Relaxed structures: Fm-3m NaCl(100) on P4/mmm K2PdCl4(111)

8 cells of NaCl(100) on 2 of K2PdCl4(111), with [01-1] along [01-1]; the film is strained by +2.8% and −0.4% in the plane and −0.3% along its normal. The learned potential PET-MAD placed the film on the substrate, for up to three pairs of terminations. DFT then relaxed up to 6 Å on each side of the interface, with the rest of the substrate held and the rest of the film rigid, and the same atoms of each slab alone.

The interface (104 Cl, 24 K, 56 Na and 12 Pd atoms), relaxed in r2SCAN+rVV10:
196
Lattice="8.0715 0 0 -3.9867 15.6429 0 0 0 50.4" pbc="T T F"
Cl 6.5 1.218 6.687
Cl 4.507 9.039 6.687
K 4.029 0.141 8.15
Pd 7.952 0.09 8.086
Cl 1.327 1.905 8.071
Cl 4.553 6.061 8.08
Pd 5.958 7.912 8.086
K 2.035 7.962 8.15
Cl -0.667 9.726 8.071
Cl 2.56 13.883 8.08
K 6.932 3.882 8.152
K 4.939 11.704 8.152
Cl -0.602 6.741 9.423
Cl -2.596 14.562 9.423
Cl 4.53 2.749 9.82
Cl 2.537 10.571 9.82
K 1.922 1.602 11.224
Cl -0.672 3.462 11.245
K 4.999 5.561 11.229
Cl 2.558 7.62 11.246
K -0.071 9.424 11.224
Cl -2.666 11.284 11.245
K 3.005 13.382 11.229
Cl 0.564 15.442 11.246
Pd 5.972 1.633 11.251
Pd 3.979 9.455 11.251
Cl 7.401 0.521 12.697
Cl 5.407 8.343 12.697
Cl 2.566 4.278 12.9
Cl 0.573 12.1 12.9
Cl 2.566 1.346 14.357
K -0.049 3.174 14.357
Pd 3.987 3.174 14.357
Cl 5.407 5.002 14.357
K 2.99 7.085 14.357
Cl 0.573 9.168 14.357
K -2.042 10.996 14.357
Pd 1.993 10.996 14.357
Cl 3.414 12.824 14.357
K 0.997 14.907 14.357
Cl 5.407 2.07 15.814
Cl 3.414 9.892 15.814
Cl 0.573 5.827 16.017
Cl -1.421 13.649 16.017
K 2.99 0.813 17.474
Cl 0.573 2.895 17.474
Pd 1.993 4.723 17.474
K 6.029 4.723 17.474
Cl 3.414 6.551 17.474
K 0.997 8.634 17.474
Cl -1.421 10.717 17.474
Pd 0 12.545 17.474
K 4.036 12.545 17.474
Cl 1.421 14.373 17.474
Cl 3.414 3.619 18.931
Cl 1.421 11.441 18.931
Cl -1.421 7.376 19.134
Cl -3.414 15.198 19.134
Cl 3.468 0.291 20.563
K 1.036 2.365 20.584
Cl 6.616 4.425 20.594
Pd -0.022 6.253 20.6
K 3.994 6.311 20.567
Cl 1.374 8.104 20.631
K -1.043 10.158 20.617
Cl 4.685 12.278 20.596
Pd -1.939 14.091 20.559
K 2.093 14.1 20.593
Cl -0.462 12.943 21.929
Cl 1.411 5.133 22.027
Cl 4.376 9.078 22.343
Cl 6.732 1.168 22.353
Cl 4.429 6.026 23.629
Pd 5.872 7.839 23.619
Pd 0.2 0.02 23.666
K 4.227 0.094 23.652
Cl 1.582 1.884 23.729
K 7.022 3.876 23.678
K 5.018 11.749 23.707
K 1.862 7.885 23.755
Cl -0.777 9.683 23.842
Cl 2.778 13.893 23.87
Cl -2.138 14.384 24.629
Cl -0.64 6.552 24.67
Cl 4.729 0.334 26.845
Na -1.116 10.003 26.904
Cl 4.817 11.94 26.946
Na 2.798 13.975 26.872
Na 2.65 2.235 26.984
Cl 4.827 4.133 26.963
Cl 0.727 4.209 26.977
Cl 4.8 8.159 27.006
Cl 0.774 12.057 26.986
Na 2.888 6.092 27.089
Cl 1.018 8.165 27.075
Cl 0.607 0.365 27.236
Na 6.776 2.242 27.234
Na -1.284 6.192 27.183
Na 2.812 10.149 27.225
Na -1.305 13.989 27.152
Na 4.781 0.293 29.757
Cl 2.776 2.254 29.793
Na 0.773 4.21 29.784
Na 4.784 4.201 29.794
Cl -1.243 6.174 29.846
Cl 2.81 6.158 29.824
Na 0.809 8.138 29.817
Na 4.821 8.152 29.791
Cl -1.221 10.076 29.768
Na 0.78 12.041 29.775
Na 4.831 12.038 29.778
Cl -1.232 13.996 29.841
Cl 2.787 13.98 29.776
Na 0.716 0.306 29.877
Cl 6.772 2.279 29.893
Cl 2.819 10.105 29.892
Cl 0.748 0.313 32.589
Cl 4.784 0.313 32.589
Na 2.772 2.269 32.589
Na 6.808 2.269 32.589
Cl 0.76 4.224 32.589
Cl 4.796 4.224 32.589
Na -1.251 6.179 32.589
Na 2.784 6.179 32.589
Cl 0.773 8.135 32.589
Cl 4.808 8.135 32.589
Na -1.239 10.09 32.589
Na 2.797 10.09 32.589
Cl 0.785 12.045 32.589
Cl 4.821 12.045 32.589
Na -1.227 14.001 32.589
Na 2.809 14.001 32.589
Na 0.748 0.313 35.357
Na 4.784 0.313 35.357
Cl 2.772 2.269 35.357
Cl 6.808 2.269 35.357
Na 0.76 4.224 35.357
Na 4.796 4.224 35.357
Cl -1.251 6.179 35.357
Cl 2.784 6.179 35.357
Na 0.773 8.135 35.357
Na 4.808 8.135 35.357
Cl -1.239 10.09 35.357
Cl 2.797 10.09 35.357
Na 0.785 12.045 35.357
Na 4.821 12.045 35.357
Cl -1.227 14.001 35.357
Cl 2.809 14.001 35.357
Cl 0.748 0.313 38.126
Cl 4.784 0.313 38.126
Na 2.772 2.269 38.126
Na 6.808 2.269 38.126
Cl 0.76 4.224 38.126
Cl 4.796 4.224 38.126
Na -1.251 6.179 38.126
Na 2.784 6.179 38.126
Cl 0.773 8.135 38.126
Cl 4.808 8.135 38.126
Na -1.239 10.09 38.126
Na 2.797 10.09 38.126
Cl 0.785 12.045 38.126
Cl 4.821 12.045 38.126
Na -1.227 14.001 38.126
Na 2.809 14.001 38.126
Na 0.759 0.319 40.913
Na 4.795 0.319 40.913
Cl 2.773 2.268 40.882
Cl 6.808 2.268 40.882
Na 0.771 4.23 40.913
Na 4.807 4.23 40.913
Cl -1.251 6.178 40.882
Cl 2.785 6.178 40.882
Na 0.783 8.14 40.913
Na 4.819 8.14 40.913
Cl -1.239 10.089 40.882
Cl 2.797 10.089 40.882
Na 0.796 12.051 40.913
Na 4.831 12.051 40.913
Cl -1.226 14 40.882
Cl 2.81 14 40.882
Na 2.775 2.268 43.61
Na 6.81 2.268 43.61
Na -1.249 6.179 43.61
Na 2.787 6.179 43.61
Na -1.237 10.089 43.61
Na 2.799 10.089 43.61
Na -1.224 14 43.61
Na 2.811 14 43.61
Cl 0.75 0.311 43.713
Cl 4.786 0.311 43.713
Cl 0.762 4.221 43.713
Cl 4.798 4.221 43.713
Cl 0.774 8.132 43.713
Cl 4.81 8.132 43.713
Cl 0.787 12.043 43.713
Cl 4.822 12.043 43.713

The strained slab of Fm-3m NaCl(100) alone (56 Cl and 56 Na atoms), relaxed in r2SCAN+rVV10:
112
Lattice="8.0715 0 0 -3.9867 15.6429 0 0 0 30.24" pbc="T T F"
Cl 0.746 0.308 6.764
Cl 4.782 0.308 6.773
Cl 0.763 4.218 6.771
Cl 4.797 4.218 6.772
Cl 0.774 8.128 6.77
Cl 4.812 8.131 6.77
Cl 0.783 12.041 6.772
Cl 4.82 12.041 6.774
Na 2.768 2.263 6.876
Na 6.807 2.262 6.874
Na -1.251 6.173 6.874
Na 2.791 6.173 6.872
Na -1.234 10.083 6.877
Na 2.795 10.086 6.875
Na -1.232 13.998 6.875
Na 2.804 13.993 6.877
Na 0.744 0.308 9.561
Na 4.784 0.31 9.559
Cl 2.769 2.265 9.597
Cl 6.808 2.264 9.594
Na 0.764 4.223 9.559
Na 4.794 4.22 9.561
Cl -1.25 6.177 9.597
Cl 2.786 6.178 9.596
Na 0.773 8.131 9.56
Na 4.811 8.133 9.558
Cl -1.238 10.087 9.598
Cl 2.796 10.086 9.593
Na 0.781 12.043 9.561
Na 4.821 12.043 9.559
Cl -1.231 13.999 9.596
Cl 2.806 13.998 9.597
Cl 0.748 0.313 12.352
Cl 4.784 0.313 12.352
Na 2.772 2.269 12.352
Na 6.808 2.269 12.352
Cl 0.76 4.224 12.352
Cl 4.796 4.224 12.352
Na -1.251 6.179 12.352
Na 2.784 6.179 12.352
Cl 0.773 8.135 12.352
Cl 4.808 8.135 12.352
Na -1.239 10.09 12.352
Na 2.797 10.09 12.352
Cl 0.785 12.045 12.352
Cl 4.821 12.045 12.352
Na -1.227 14.001 12.352
Na 2.809 14.001 12.352
Na 0.748 0.313 15.12
Na 4.784 0.313 15.12
Cl 2.772 2.269 15.12
Cl 6.808 2.269 15.12
Na 0.76 4.224 15.12
Na 4.796 4.224 15.12
Cl -1.251 6.179 15.12
Cl 2.784 6.179 15.12
Na 0.773 8.135 15.12
Na 4.808 8.135 15.12
Cl -1.239 10.09 15.12
Cl 2.797 10.09 15.12
Na 0.785 12.045 15.12
Na 4.821 12.045 15.12
Cl -1.227 14.001 15.12
Cl 2.809 14.001 15.12
Cl 0.748 0.313 17.889
Cl 4.784 0.313 17.889
Na 2.772 2.269 17.889
Na 6.808 2.269 17.889
Cl 0.76 4.224 17.889
Cl 4.796 4.224 17.889
Na -1.251 6.179 17.889
Na 2.784 6.179 17.889
Cl 0.773 8.135 17.889
Cl 4.808 8.135 17.889
Na -1.239 10.09 17.889
Na 2.797 10.09 17.889
Cl 0.785 12.045 17.889
Cl 4.821 12.045 17.889
Na -1.227 14.001 17.889
Na 2.809 14.001 17.889
Cl 2.773 2.268 20.645
Cl 6.808 2.268 20.645
Cl -1.251 6.178 20.645
Cl 2.785 6.178 20.645
Cl -1.239 10.089 20.645
Cl 2.797 10.089 20.645
Cl -1.226 14 20.645
Cl 2.81 14 20.645
Na 0.759 0.319 20.676
Na 4.795 0.319 20.676
Na 0.771 4.23 20.676
Na 4.807 4.23 20.676
Na 0.783 8.14 20.676
Na 4.819 8.14 20.676
Na 0.796 12.051 20.676
Na 4.831 12.051 20.676
Na 2.775 2.268 23.373
Na 6.81 2.268 23.373
Na -1.249 6.179 23.373
Na 2.787 6.179 23.373
Na -1.237 10.089 23.373
Na 2.799 10.089 23.373
Na -1.224 14 23.373
Na 2.811 14 23.373
Cl 0.75 0.311 23.476
Cl 4.786 0.311 23.476
Cl 0.762 4.221 23.476
Cl 4.798 4.221 23.476
Cl 0.774 8.132 23.476
Cl 4.81 8.132 23.476
Cl 0.787 12.043 23.476
Cl 4.822 12.043 23.476
